Relaxed structures from a DFT study of these cases:
- a single Mo adatom on bare C54-TiSi2(001)
- a 2-atom Mo cluster on bare C54-TiSi2(001)
- a 3-atom Mo cluster on bare C54-TiSi2(001)
- a 4-atom Mo cluster on bare C54-TiSi2(001)
- a 5-atom Mo cluster on bare C54-TiSi2(001)
- a 6-atom Mo cluster on bare C54-TiSi2(001)

They can include metastable forms and reference structures, such as a clean host or a free molecule. Learned potentials proposed many of the starting structures, and made any amorphous part.

A slab (MoSi64Ti32, net moment 0.6 μB), relaxed in r2SCAN+rVV10 with the first 48 atoms held:
97
Lattice="12.5473 0 0 -1.763 12.492 0 0 0 25" pbc="T T F"
Si 4.962 0.254 2
Ti 2.242 0.781 2
Si 12.07 1.307 2
Si 9.447 1.816 2
Ti 6.727 2.342 2
Si 4.008 2.869 2
Si 1.384 3.377 2
Ti 11.212 3.904 2
Si 8.493 4.43 2
Si 5.869 4.938 2
Ti 3.15 5.465 2
Si 0.43 5.992 2
Si 10.354 6.5 2
Ti 7.634 7.027 2
Si 4.915 7.553 2
Si 2.292 8.062 2
Ti -0.428 8.588 2
Si 9.4 9.115 2
Si 6.776 9.623 2
Ti 4.057 10.15 2
Si 1.338 10.676 2
Si -1.286 11.184 2
Ti 8.542 11.711 2
Si 5.822 12.238 2
Ti 0 0 4.127
Si 9.828 0.527 4.127
Si 7.204 1.035 4.127
Ti 4.485 1.562 4.127
Si 1.765 2.088 4.127
Si 11.689 2.596 4.127
Ti 8.97 3.123 4.127
Si 6.25 3.65 4.127
Si 3.627 4.158 4.127
Ti 0.907 4.684 4.127
Si 10.735 5.211 4.127
Si 8.111 5.719 4.127
Ti 5.392 6.246 4.127
Si 2.673 6.773 4.127
Si 0.049 7.281 4.127
Ti 9.877 7.807 4.127
Si 7.158 8.334 4.127
Si 4.534 8.842 4.127
Ti 1.814 9.369 4.127
Si -0.905 9.896 4.127
Si 9.019 10.404 4.127
Ti 6.299 10.93 4.127
Si 3.58 11.457 4.127
Si 0.956 11.965 4.127
Si 0.917 1.09 6.249
Ti 2.706 3.132 6.233
Ti 11.66 6.261 6.244
Ti 4.493 12.483 6.245
Si 3.551 0.581 6.29
Ti 10.774 1.579 6.288
Si 8.074 2.014 6.281
Si 5.456 2.533 6.288
Si -0.035 3.707 6.288
Si 9.893 4.161 6.264
Si 4.489 5.17 6.255
Si 1.853 5.671 6.294
Si 8.94 6.805 6.281
Si 6.288 7.301 6.258
Ti 3.595 7.803 6.34
Si 0.879 8.316 6.265
Si 10.805 8.835 6.324
Ti 8.075 9.351 6.263
Si 5.329 9.948 6.272
Si 2.699 10.436 6.256
Ti 0.019 10.951 6.35
Si 9.853 11.459 6.284
Si 7.247 11.927 6.286
Ti 7.195 4.659 6.355
Si 1.367 0.042 8.396
Si 11.394 0.308 8.408
Ti 0.457 2.453 8.401
Si 10.288 3.013 8.371
Si 7.75 3.123 8.406
Ti 5.062 3.856 8.385
Ti 9.328 5.458 8.387
Si 6.633 6.193 8.387
Si 4.107 6.261 8.385
Ti 1.431 6.984 8.394
Si 8.562 8.028 8.409
Ti 5.671 8.591 8.36
Si 3.027 9.32 8.381
Si 0.52 9.419 8.392
Si 7.47 10.509 8.432
Ti 2.197 11.757 8.389
Ti 8.7 0.674 8.465
Si 5.871 1.191 8.458
Si 3.174 1.957 8.452
Si 2.35 4.328 8.458
Si -0.479 5.072 8.451
Si 11.193 7.417 8.488
Ti 10.215 10.183 8.486
Si 4.909 11.267 8.465
Mo 8.684 11.537 10.1

A slab (MoSi64Ti32), relaxed in r2SCAN+rVV10 with the first 48 atoms held:
97
Lattice="12.5473 0 0 -1.763 12.492 0 0 0 25" pbc="T T F"
Si 4.962 0.254 2
Ti 2.242 0.781 2
Si 12.07 1.307 2
Si 9.447 1.816 2
Ti 6.727 2.342 2
Si 4.008 2.869 2
Si 1.384 3.377 2
Ti 11.212 3.904 2
Si 8.493 4.43 2
Si 5.869 4.938 2
Ti 3.15 5.465 2
Si 0.43 5.992 2
Si 10.354 6.5 2
Ti 7.634 7.027 2
Si 4.915 7.553 2
Si 2.292 8.062 2
Ti -0.428 8.588 2
Si 9.4 9.115 2
Si 6.776 9.623 2
Ti 4.057 10.15 2
Si 1.338 10.676 2
Si -1.286 11.184 2
Ti 8.542 11.711 2
Si 5.822 12.238 2
Ti 0 0 4.127
Si 9.828 0.527 4.127
Si 7.204 1.035 4.127
Ti 4.485 1.562 4.127
Si 1.765 2.088 4.127
Si 11.689 2.596 4.127
Ti 8.97 3.123 4.127
Si 6.25 3.65 4.127
Si 3.627 4.158 4.127
Ti 0.907 4.684 4.127
Si 10.735 5.211 4.127
Si 8.111 5.719 4.127
Ti 5.392 6.246 4.127
Si 2.673 6.773 4.127
Si 0.049 7.281 4.127
Ti 9.877 7.807 4.127
Si 7.158 8.334 4.127
Si 4.534 8.842 4.127
Ti 1.814 9.369 4.127
Si -0.905 9.896 4.127
Si 9.019 10.404 4.127
Ti 6.299 10.93 4.127
Si 3.58 11.457 4.127
Si 0.956 11.965 4.127
Si 9.899 4.078 6.217
Si 1.78 5.729 6.2
Si 9.01 6.683 6.214
Si 6.341 7.342 6.21
Si 1.065 8.257 6.204
Si 7.248 11.966 6.232
Ti 6.261 0.002 6.265
Si 3.528 0.529 6.282
Si 0.933 1.024 6.289
Ti 10.781 1.557 6.253
Si 8.011 2.133 6.255
Si 5.38 2.596 6.277
Si -0.021 3.709 6.295
Si 4.365 5.182 6.282
Ti 11.611 6.279 6.257
Ti 3.716 7.773 6.296
Si 10.88 8.876 6.293
Si 5.354 9.953 6.315
Si 2.755 10.33 6.32
Si 9.848 11.492 6.312
Ti 2.672 3.147 6.354
Ti 7.13 4.748 6.42
Ti 0.039 10.898 6.364
Ti 8.151 9.275 6.462
Mo -0.162 7.895 8.226
Ti 8.44 0.778 8.34
Ti 9.825 5.294 8.307
Si 5.379 6.202 8.274
Si 7.695 6.85 8.274
Si 2.332 8.893 8.344
Si 5.814 1.353 8.36
Si 3.102 1.659 8.445
Ti 0.287 2.39 8.366
Si 7.829 3.284 8.385
Ti 4.79 3.767 8.435
Si 0.356 5.25 8.36
Ti 2.83 6.201 8.365
Si 9.955 7.782 8.389
Ti 5.832 8.685 8.417
Si 7.535 10.911 8.399
Ti 2.329 11.687 8.415
Si 11.101 0.312 8.457
Ti 10.33 10.258 8.473
Si 4.994 11.221 8.459
Si -0.486 12.38 8.453
Si 10.209 2.61 8.624
Si 2.292 3.793 9.116
Si 0.336 10.241 9.103
Si 8.203 9.023 9.503

A slab (MoSi64Ti32), relaxed in RPBE with the first 48 atoms held:
97
Lattice="12.5473 0 0 -1.763 12.492 0 0 0 25" pbc="T T F"
Si 4.962 0.254 2
Ti 2.242 0.781 2
Si 12.07 1.307 2
Si 9.447 1.816 2
Ti 6.727 2.342 2
Si 4.008 2.869 2
Si 1.384 3.377 2
Ti 11.212 3.904 2
Si 8.493 4.43 2
Si 5.869 4.938 2
Ti 3.15 5.465 2
Si 0.43 5.992 2
Si 10.354 6.5 2
Ti 7.634 7.027 2
Si 4.915 7.553 2
Si 2.292 8.062 2
Ti -0.428 8.588 2
Si 9.4 9.115 2
Si 6.776 9.623 2
Ti 4.057 10.15 2
Si 1.338 10.676 2
Si -1.286 11.184 2
Ti 8.542 11.711 2
Si 5.822 12.238 2
Ti 0 0 4.127
Si 9.828 0.527 4.127
Si 7.204 1.035 4.127
Ti 4.485 1.562 4.127
Si 1.765 2.088 4.127
Si 11.689 2.596 4.127
Ti 8.97 3.123 4.127
Si 6.25 3.65 4.127
Si 3.627 4.158 4.127
Ti 0.907 4.684 4.127
Si 10.735 5.211 4.127
Si 8.111 5.719 4.127
Ti 5.392 6.246 4.127
Si 2.673 6.773 4.127
Si 0.049 7.281 4.127
Ti 9.877 7.807 4.127
Si 7.158 8.334 4.127
Si 4.534 8.842 4.127
Ti 1.814 9.369 4.127
Si -0.905 9.896 4.127
Si 9.019 10.404 4.127
Ti 6.299 10.93 4.127
Si 3.58 11.457 4.127
Si 0.956 11.965 4.127
Si 3.552 0.572 6.326
Si 0.93 1.074 6.293
Ti 10.772 1.577 6.313
Si 8.059 2.032 6.326
Si 5.451 2.545 6.325
Ti 2.705 3.132 6.278
Si -0.033 3.696 6.327
Si 9.899 4.156 6.309
Si 4.476 5.184 6.298
Si 1.849 5.682 6.33
Ti 11.66 6.262 6.286
Si 8.938 6.804 6.323
Si 6.302 7.289 6.301
Si 0.871 8.325 6.306
Ti 8.072 9.355 6.297
Si 5.333 9.937 6.309
Si 2.711 10.421 6.298
Si 9.85 11.46 6.325
Si 7.247 11.938 6.331
Ti 4.494 12.482 6.286
Ti 7.193 4.663 6.369
Ti 3.596 7.802 6.351
Si 10.804 8.841 6.365
Ti 0.02 10.949 6.362
Si 10.295 2.977 8.445
Ti 5.692 8.581 8.447
Si 3.046 9.272 8.447
Si 11.363 0.334 8.482
Si 5.853 1.218 8.513
Si 3.181 1.914 8.501
Ti 0.473 2.437 8.48
Si 7.733 3.181 8.476
Ti 5.032 3.865 8.469
Si 2.321 4.363 8.509
Si -0.452 5.043 8.506
Ti 9.35 5.459 8.473
Si 6.647 6.146 8.456
Si 4.093 6.314 8.453
Ti 1.416 6.995 8.477
Si 11.198 7.442 8.55
Si 8.56 8.042 8.481
Si 0.517 9.464 8.46
Si 7.481 10.519 8.499
Si 4.906 11.236 8.522
Ti 2.206 11.744 8.468
Si -0.426 12.461 8.471
Ti 8.666 0.686 8.556
Ti 10.238 10.204 8.575
Mo 8.683 11.537 10.197

A slab (MoSi64Ti32), relaxed in PBEsol with the first 48 atoms held:
97
Lattice="12.5473 0 0 -1.763 12.492 0 0 0 25" pbc="T T F"
Si 4.962 0.254 2
Ti 2.242 0.781 2
Si 12.07 1.307 2
Si 9.447 1.816 2
Ti 6.727 2.342 2
Si 4.008 2.869 2
Si 1.384 3.377 2
Ti 11.212 3.904 2
Si 8.493 4.43 2
Si 5.869 4.938 2
Ti 3.15 5.465 2
Si 0.43 5.992 2
Si 10.354 6.5 2
Ti 7.634 7.027 2
Si 4.915 7.553 2
Si 2.292 8.062 2
Ti -0.428 8.588 2
Si 9.4 9.115 2
Si 6.776 9.623 2
Ti 4.057 10.15 2
Si 1.338 10.676 2
Si -1.286 11.184 2
Ti 8.542 11.711 2
Si 5.822 12.238 2
Ti 0 0 4.127
Si 9.828 0.527 4.127
Si 7.204 1.035 4.127
Ti 4.485 1.562 4.127
Si 1.765 2.088 4.127
Si 11.689 2.596 4.127
Ti 8.97 3.123 4.127
Si 6.25 3.65 4.127
Si 3.627 4.158 4.127
Ti 0.907 4.684 4.127
Si 10.735 5.211 4.127
Si 8.111 5.719 4.127
Ti 5.392 6.246 4.127
Si 2.673 6.773 4.127
Si 0.049 7.281 4.127
Ti 9.877 7.807 4.127
Si 7.158 8.334 4.127
Si 4.534 8.842 4.127
Ti 1.814 9.369 4.127
Si -0.905 9.896 4.127
Si 9.019 10.404 4.127
Ti 6.299 10.93 4.127
Si 3.58 11.457 4.127
Si 0.956 11.965 4.127
Si 0.916 1.078 6.246
Ti 2.704 3.133 6.241
Si 3.56 0.569 6.281
Ti 10.772 1.581 6.273
Si 8.075 2.021 6.281
Si 5.444 2.551 6.28
Si -0.023 3.689 6.28
Si 9.887 4.158 6.263
Ti 7.195 4.661 6.338
Si 4.49 5.178 6.251
Si 1.841 5.688 6.281
Ti 11.661 6.261 6.251
Si 8.951 6.798 6.275
Si 6.287 7.298 6.254
Ti 3.595 7.802 6.319
Si 0.884 8.319 6.256
Si 10.791 8.85 6.321
Ti 8.072 9.35 6.257
Si 5.342 9.934 6.265
Si 2.697 10.428 6.252
Ti 0.022 10.948 6.33
Si 9.86 11.462 6.275
Si 7.24 11.938 6.284
Ti 4.492 12.484 6.254
Si 11.365 0.333 8.387
Si 5.832 1.248 8.423
Si 3.191 1.901 8.414
Ti 0.481 2.423 8.392
Si 10.302 2.986 8.364
Si 7.731 3.17 8.391
Ti 5.012 3.87 8.383
Si 2.292 4.384 8.415
Si -0.431 5.015 8.407
Ti 9.367 5.462 8.381
Si 6.654 6.154 8.368
Si 4.09 6.311 8.364
Ti 1.406 7 8.387
Si 11.186 7.476 8.45
Si 8.569 8.03 8.4
Ti 5.705 8.582 8.36
Si 3.049 9.277 8.362
Si 0.51 9.452 8.373
Si 7.476 10.532 8.398
Si 4.91 11.211 8.432
Ti 2.217 11.741 8.38
Si -0.412 12.471 8.384
Ti 8.682 0.683 8.471
Ti 10.203 10.215 8.483
Mo 8.677 11.54 10.068

A slab (Mo2Si64Ti32), relaxed in r2SCAN+rVV10 with the first 48 atoms held:
98
Lattice="12.5473 0 0 -1.763 12.492 0 0 0 25" pbc="T T F"
Si 4.962 0.254 2
Ti 2.242 0.781 2
Si 12.07 1.307 2
Si 9.447 1.816 2
Ti 6.727 2.342 2
Si 4.008 2.869 2
Si 1.384 3.377 2
Ti 11.212 3.904 2
Si 8.493 4.43 2
Si 5.869 4.938 2
Ti 3.15 5.465 2
Si 0.43 5.992 2
Si 10.354 6.5 2
Ti 7.634 7.027 2
Si 4.915 7.553 2
Si 2.292 8.062 2
Ti -0.428 8.588 2
Si 9.4 9.115 2
Si 6.776 9.623 2
Ti 4.057 10.15 2
Si 1.338 10.676 2
Si -1.286 11.184 2
Ti 8.542 11.711 2
Si 5.822 12.238 2
Ti 0 0 4.127
Si 9.828 0.527 4.127
Si 7.204 1.035 4.127
Ti 4.485 1.562 4.127
Si 1.765 2.088 4.127
Si 11.689 2.596 4.127
Ti 8.97 3.123 4.127
Si 6.25 3.65 4.127
Si 3.627 4.158 4.127
Ti 0.907 4.684 4.127
Si 10.735 5.211 4.127
Si 8.111 5.719 4.127
Ti 5.392 6.246 4.127
Si 2.673 6.773 4.127
Si 0.049 7.281 4.127
Ti 9.877 7.807 4.127
Si 7.158 8.334 4.127
Si 4.534 8.842 4.127
Ti 1.814 9.369 4.127
Si -0.905 9.896 4.127
Si 9.019 10.404 4.127
Ti 6.299 10.93 4.127
Si 3.58 11.457 4.127
Si 0.956 11.965 4.127
Si 8.052 2.081 6.157
Si 9.904 4.151 6.248
Ti -0.87 6.24 6.222
Si 8.935 6.8 6.229
Si 0.882 8.358 6.247
Si 2.625 10.518 6.211
Ti 4.539 12.426 6.225
Si 3.617 0.437 6.292
Si 0.936 1.009 6.339
Si 5.437 2.531 6.323
Si -0.017 3.677 6.31
Ti 7.182 4.677 6.269
Si 1.885 5.713 6.277
Si 6.312 7.251 6.311
Si 10.822 8.783 6.27
Si 5.409 9.854 6.251
Ti -0.035 10.942 6.252
Si 9.781 11.439 6.321
Si 7.281 12.053 6.285
Ti 10.77 1.562 6.399
Ti 2.706 3.096 6.363
Si 4.447 5.255 6.355
Ti 3.599 7.86 6.404
Ti 8.065 9.418 6.392
Mo 4.007 10.574 8.24
Ti 7.718 1.078 8.315
Ti 9.439 5.515 8.323
Si 1.186 9.886 8.291
Si 6.501 11.071 8.329
Si 12.18 0.048 8.422
Si 4.917 0.753 8.437
Ti 5.049 3.831 8.41
Si -0.444 5.059 8.44
Ti 1.361 7.125 8.36
Si 8.561 7.833 8.408
Ti 10.661 10.041 8.376
Ti 2.249 0.105 8.465
Ti 0.467 2.468 8.472
Si 10.329 3.221 8.458
Si 2.256 4.582 8.465
Si 6.757 5.946 8.466
Si 11.194 7.416 8.475
Ti 5.86 8.542 8.466
Si 4.082 6.422 8.607
Si 7.687 3.771 8.792
Si 2.993 2.471 9.134
Si 10.248 1.086 9.227
Si 8.243 9.895 9.313
Mo 3.186 8.682 9.4
Si 2.235 11.293 9.961

A slab (Mo2Si64Ti32, net moment 2.1 μB), relaxed in r2SCAN+rVV10 with the first 48 atoms held:
98
Lattice="12.5473 0 0 -1.763 12.492 0 0 0 25" pbc="T T F"
Si 4.962 0.254 2
Ti 2.242 0.781 2
Si 12.07 1.307 2
Si 9.447 1.816 2
Ti 6.727 2.342 2
Si 4.008 2.869 2
Si 1.384 3.377 2
Ti 11.212 3.904 2
Si 8.493 4.43 2
Si 5.869 4.938 2
Ti 3.15 5.465 2
Si 0.43 5.992 2
Si 10.354 6.5 2
Ti 7.634 7.027 2
Si 4.915 7.553 2
Si 2.292 8.062 2
Ti -0.428 8.588 2
Si 9.4 9.115 2
Si 6.776 9.623 2
Ti 4.057 10.15 2
Si 1.338 10.676 2
Si -1.286 11.184 2
Ti 8.542 11.711 2
Si 5.822 12.238 2
Ti 0 0 4.127
Si 9.828 0.527 4.127
Si 7.204 1.035 4.127
Ti 4.485 1.562 4.127
Si 1.765 2.088 4.127
Si 11.689 2.596 4.127
Ti 8.97 3.123 4.127
Si 6.25 3.65 4.127
Si 3.627 4.158 4.127
Ti 0.907 4.684 4.127
Si 10.735 5.211 4.127
Si 8.111 5.719 4.127
Ti 5.392 6.246 4.127
Si 2.673 6.773 4.127
Si 0.049 7.281 4.127
Ti 9.877 7.807 4.127
Si 7.158 8.334 4.127
Si 4.534 8.842 4.127
Ti 1.814 9.369 4.127
Si -0.905 9.896 4.127
Si 9.019 10.404 4.127
Ti 6.299 10.93 4.127
Si 3.58 11.457 4.127
Si 0.956 11.965 4.127
Ti 6.275 0.007 6.244
Ti 2.717 3.077 6.233
Ti 8.088 9.381 6.236
Si 3.563 0.534 6.273
Si 0.895 1.067 6.276
Ti 10.745 1.567 6.344
Si 8.041 2.063 6.258
Si 5.421 2.565 6.314
Si -0.047 3.698 6.284
Si 9.864 4.182 6.269
Si 4.473 5.238 6.294
Si 1.833 5.701 6.276
Ti 11.649 6.248 6.27
Si 8.929 6.836 6.282
Si 6.309 7.336 6.268
Ti 3.608 7.822 6.273
Si 0.91 8.273 6.278
Si 10.831 8.799 6.276
Si 5.351 9.939 6.289
Si 2.747 10.389 6.272
Si 9.877 11.432 6.254
Si 7.248 11.924 6.292
Ti 7.168 4.705 6.356
Ti 0.037 10.914 6.361
Si 2.291 4.229 8.302
Si 11.271 0.046 8.379
Ti 8.572 0.729 8.394
Si 3.232 1.748 8.398
Ti 0.387 2.429 8.415
Si 7.669 3.15 8.391
Si 10.181 3.073 8.416
Ti 4.919 3.934 8.44
Ti 9.29 5.505 8.385
Si 6.66 6.246 8.415
Si 4.121 6.629 8.444
Si 11.128 7.528 8.419
Si 8.544 8.188 8.442
Ti 5.847 8.698 8.426
Si 3.126 9.192 8.39
Si 0.591 9.369 8.401
Ti 10.447 10.132 8.38
Si 4.923 11.308 8.44
Ti 2.191 11.679 8.384
Si -0.5 12.459 8.407
Si 5.807 1.189 8.475
Si -0.612 5.086 8.509
Ti 1.413 6.884 8.457
Si 7.734 10.581 8.456
Mo 0.958 4.531 10.246
Mo 3.245 5.268 10.2

A slab (Mo2Si64Ti32, net moment 0.9 μB), relaxed in r2SCAN+rVV10 with the first 48 atoms held:
98
Lattice="12.5473 0 0 -1.763 12.492 0 0 0 25" pbc="T T F"
Si 4.962 0.254 2
Ti 2.242 0.781 2
Si 12.07 1.307 2
Si 9.447 1.816 2
Ti 6.727 2.342 2
Si 4.008 2.869 2
Si 1.384 3.377 2
Ti 11.212 3.904 2
Si 8.493 4.43 2
Si 5.869 4.938 2
Ti 3.15 5.465 2
Si 0.43 5.992 2
Si 10.354 6.5 2
Ti 7.634 7.027 2
Si 4.915 7.553 2
Si 2.292 8.062 2
Ti -0.428 8.588 2
Si 9.4 9.115 2
Si 6.776 9.623 2
Ti 4.057 10.15 2
Si 1.338 10.676 2
Si -1.286 11.184 2
Ti 8.542 11.711 2
Si 5.822 12.238 2
Ti 0 0 4.127
Si 9.828 0.527 4.127
Si 7.204 1.035 4.127
Ti 4.485 1.562 4.127
Si 1.765 2.088 4.127
Si 11.689 2.596 4.127
Ti 8.97 3.123 4.127
Si 6.25 3.65 4.127
Si 3.627 4.158 4.127
Ti 0.907 4.684 4.127
Si 10.735 5.211 4.127
Si 8.111 5.719 4.127
Ti 5.392 6.246 4.127
Si 2.673 6.773 4.127
Si 0.049 7.281 4.127
Ti 9.877 7.807 4.127
Si 7.158 8.334 4.127
Si 4.534 8.842 4.127
Ti 1.814 9.369 4.127
Si -0.905 9.896 4.127
Si 9.019 10.404 4.127
Ti 6.299 10.93 4.127
Si 3.58 11.457 4.127
Si 0.956 11.965 4.127
Ti 6.277 0.004 6.245
Ti 2.708 3.086 6.25
Ti 8.089 9.378 6.238
Si 3.558 0.538 6.271
Si 0.891 1.071 6.279
Ti 10.744 1.56 6.334
Si 8.038 2.061 6.257
Si 5.426 2.566 6.308
Si -0.037 3.699 6.296
Si 9.868 4.181 6.26
Ti 7.174 4.699 6.344
Si 4.474 5.243 6.285
Si 1.844 5.699 6.278
Ti 11.647 6.248 6.26
Si 8.929 6.829 6.285
Si 6.321 7.325 6.267
Ti 3.617 7.829 6.268
Si 0.908 8.272 6.277
Si 10.833 8.787 6.29
Si 5.352 9.937 6.288
Si 2.743 10.389 6.274
Si 9.871 11.428 6.257
Si 7.248 11.923 6.29
Ti 0.036 10.911 6.355
Si 11.28 0.057 8.378
Ti 8.568 0.729 8.395
Si 3.273 1.751 8.394
Ti 0.364 2.399 8.424
Si 10.169 3.052 8.395
Si 7.668 3.16 8.386
Ti 4.911 3.94 8.43
Si 2.27 4.199 8.372
Si -0.588 5.008 8.444
Ti 9.303 5.498 8.387
Si 6.655 6.214 8.413
Si 4.151 6.644 8.434
Si 8.56 8.173 8.429
Ti 5.849 8.684 8.422
Si 3.118 9.204 8.385
Si 0.546 9.37 8.397
Ti 10.432 10.121 8.386
Si 7.718 10.591 8.445
Si 4.917 11.281 8.434
Ti 2.189 11.687 8.386
Si -0.502 12.449 8.398
Si 5.82 1.177 8.475
Ti 1.425 6.867 8.478
Si 11.203 7.478 8.47
Mo 1.048 5.024 10.227
Mo 3.435 5.234 10.2

A slab (Mo2Si64Ti32), relaxed in r2SCAN+rVV10 with the first 48 atoms held:
98
Lattice="12.5473 0 0 -1.763 12.492 0 0 0 25" pbc="T T F"
Si 4.962 0.254 2
Ti 2.242 0.781 2
Si 12.07 1.307 2
Si 9.447 1.816 2
Ti 6.727 2.342 2
Si 4.008 2.869 2
Si 1.384 3.377 2
Ti 11.212 3.904 2
Si 8.493 4.43 2
Si 5.869 4.938 2
Ti 3.15 5.465 2
Si 0.43 5.992 2
Si 10.354 6.5 2
Ti 7.634 7.027 2
Si 4.915 7.553 2
Si 2.292 8.062 2
Ti -0.428 8.588 2
Si 9.4 9.115 2
Si 6.776 9.623 2
Ti 4.057 10.15 2
Si 1.338 10.676 2
Si -1.286 11.184 2
Ti 8.542 11.711 2
Si 5.822 12.238 2
Ti 0 0 4.127
Si 9.828 0.527 4.127
Si 7.204 1.035 4.127
Ti 4.485 1.562 4.127
Si 1.765 2.088 4.127
Si 11.689 2.596 4.127
Ti 8.97 3.123 4.127
Si 6.25 3.65 4.127
Si 3.627 4.158 4.127
Ti 0.907 4.684 4.127
Si 10.735 5.211 4.127
Si 8.111 5.719 4.127
Ti 5.392 6.246 4.127
Si 2.673 6.773 4.127
Si 0.049 7.281 4.127
Ti 9.877 7.807 4.127
Si 7.158 8.334 4.127
Si 4.534 8.842 4.127
Ti 1.814 9.369 4.127
Si -0.905 9.896 4.127
Si 9.019 10.404 4.127
Ti 6.299 10.93 4.127
Si 3.58 11.457 4.127
Si 0.956 11.965 4.127
Si 8.055 2.073 6.152
Si 9.906 4.15 6.247
Ti -0.871 6.24 6.218
Si 8.933 6.8 6.228
Si 5.4 9.856 6.25
Si 2.626 10.517 6.207
Ti 4.543 12.428 6.222
Si 3.619 0.437 6.287
Si 0.942 1.014 6.336
Si 5.432 2.533 6.32
Si -0.015 3.68 6.318
Ti 7.179 4.679 6.265
Si 1.886 5.713 6.277
Si 6.306 7.255 6.312
Si 0.881 8.361 6.25
Si 10.822 8.785 6.273
Ti -0.038 10.945 6.251
Si 9.772 11.44 6.318
Si 7.282 12.055 6.289
Ti 10.771 1.562 6.397
Ti 2.706 3.096 6.359
Si 4.449 5.254 6.356
Ti 3.598 7.852 6.4
Ti 8.063 9.418 6.389
Mo 4 10.584 8.239
Ti 7.77 1.071 8.311
Ti 9.442 5.518 8.318
Si 1.189 9.886 8.284
Si 6.497 11.069 8.324
Si 12.194 0.047 8.409
Si 4.928 0.794 8.415
Si 10.311 3.213 8.446
Ti 5.059 3.826 8.408
Si -0.455 5.068 8.438
Ti 1.373 7.121 8.358
Si 8.563 7.835 8.399
Ti 10.622 10.035 8.378
Ti 2.255 0.109 8.461
Ti 0.469 2.471 8.473
Si 2.275 4.579 8.459
Si 6.761 5.948 8.456
Si 11.207 7.424 8.469
Ti 5.854 8.541 8.461
Si 4.081 6.422 8.602
Si 7.688 3.784 8.794
Si 10.274 1.089 9.243
Si 2.992 2.471 9.151
Si 8.213 9.877 9.332
Mo 3.187 8.688 9.404
Si 2.231 11.3 9.954

A slab (Mo2Si64Ti32), relaxed in RPBE with the first 48 atoms held:
98
Lattice="12.5473 0 0 -1.763 12.492 0 0 0 25" pbc="T T F"
Si 4.962 0.254 2
Ti 2.242 0.781 2
Si 12.07 1.307 2
Si 9.447 1.816 2
Ti 6.727 2.342 2
Si 4.008 2.869 2
Si 1.384 3.377 2
Ti 11.212 3.904 2
Si 8.493 4.43 2
Si 5.869 4.938 2
Ti 3.15 5.465 2
Si 0.43 5.992 2
Si 10.354 6.5 2
Ti 7.634 7.027 2
Si 4.915 7.553 2
Si 2.292 8.062 2
Ti -0.428 8.588 2
Si 9.4 9.115 2
Si 6.776 9.623 2
Ti 4.057 10.15 2
Si 1.338 10.676 2
Si -1.286 11.184 2
Ti 8.542 11.711 2
Si 5.822 12.238 2
Ti 0 0 4.127
Si 9.828 0.527 4.127
Si 7.204 1.035 4.127
Ti 4.485 1.562 4.127
Si 1.765 2.088 4.127
Si 11.689 2.596 4.127
Ti 8.97 3.123 4.127
Si 6.25 3.65 4.127
Si 3.627 4.158 4.127
Ti 0.907 4.684 4.127
Si 10.735 5.211 4.127
Si 8.111 5.719 4.127
Ti 5.392 6.246 4.127
Si 2.673 6.773 4.127
Si 0.049 7.281 4.127
Ti 9.877 7.807 4.127
Si 7.158 8.334 4.127
Si 4.534 8.842 4.127
Ti 1.814 9.369 4.127
Si -0.905 9.896 4.127
Si 9.019 10.404 4.127
Ti 6.299 10.93 4.127
Si 3.58 11.457 4.127
Si 0.956 11.965 4.127
Ti 6.273 0.005 6.284
Si 3.552 0.536 6.313
Si 0.905 1.06 6.324
Ti 10.748 1.562 6.348
Si 8.033 2.07 6.298
Si 5.423 2.57 6.343
Ti 2.707 3.09 6.288
Si -0.034 3.688 6.337
Si 9.878 4.166 6.305
Si 4.471 5.241 6.324
Si 1.838 5.708 6.327
Ti 11.648 6.247 6.297
Si 8.93 6.817 6.319
Si 6.329 7.312 6.312
Ti 3.617 7.823 6.303
Si 0.901 8.285 6.322
Si 10.832 8.794 6.333
Ti 8.09 9.379 6.281
Si 5.355 9.932 6.323
Si 2.745 10.386 6.317
Si 9.863 11.442 6.301
Si 7.245 11.937 6.325
Ti 7.175 4.699 6.36
Ti 0.033 10.912 6.368
Si 7.655 3.202 8.45
Si 2.259 4.218 8.44
Si 11.271 0.107 8.452
Ti 8.562 0.746 8.48
Si 5.827 1.193 8.542
Si 3.258 1.755 8.474
Ti 0.378 2.391 8.514
Si 10.184 3.002 8.473
Ti 4.91 3.938 8.504
Si -0.585 4.983 8.502
Ti 9.309 5.485 8.465
Si 6.659 6.17 8.496
Si 4.141 6.666 8.519
Si 11.188 7.486 8.54
Si 8.565 8.138 8.487
Ti 5.863 8.68 8.494
Si 3.118 9.18 8.462
Si 0.527 9.413 8.47
Ti 10.408 10.129 8.472
Si 7.689 10.633 8.496
Si 4.94 11.267 8.492
Ti 2.203 11.686 8.469
Si -0.488 12.402 8.471
Ti 1.412 6.877 8.574
Mo 1.026 4.998 10.331
Mo 3.428 5.234 10.302
